Relaxed crystal structures

Li5AlCl8 (Cmmm), relaxed in r2SCAN+rVV10:
{"group": "Cmmm", "cell": {"a": 7.154, "b": 10.07, "c": 7.166}, "sites": [["Li", "2a", 0, 0, 0], ["Li", "8m", 0.25, 0.25, 0.2339], ["Al", "2d", 0, 0, 0.5], ["Cl", "4i", 0, 0.25, 0], ["Cl", "4j", 0, 0.2323, 0.5], ["Cl", "8o", 0.2303, 0, 0.2709]]}

Ga2AlAsTe3 (Cm), relaxed in r2SCAN+rVV10:
{"group": "Cm", "cell": {"a": 8.329, "b": 8.254, "c": 7.14, "beta": 125.37}, "sites": [["Ga", "4b", 0, 0.2277, 0], ["Al", "2a", 0.0059, 0, 0.4636], ["As", "2a", 0.159, 0, 0.2592], ["Te", "2a", 0.6186, 0, 0.2517], ["Te", "4b", 0.1072, 0.2669, 0.7156]]}

BeInAlTe4 (I-4), relaxed in r2SCAN+rVV10:
{"group": "I-4", "cell": {"a": 6.017, "c": 11.74}, "sites": [["Be", "2a", 0, 0, 0], ["In", "2b", 0, 0, 0.5], ["Al", "2c", 0, 0.5, 0.25], ["Te", "8g", 0.2131, 0.2376, 0.8676]]}

CdInAlTe4 (I-4), relaxed in r2SCAN+rVV10:
{"group": "I-4", "cell": {"a": 6.201, "c": 12.268}, "sites": [["Cd", "2a", 0, 0, 0], ["In", "2c", 0, 0.5, 0.25], ["Al", "2b", 0, 0, 0.5], ["Te", "8g", 0.2106, 0.2599, 0.632]]}
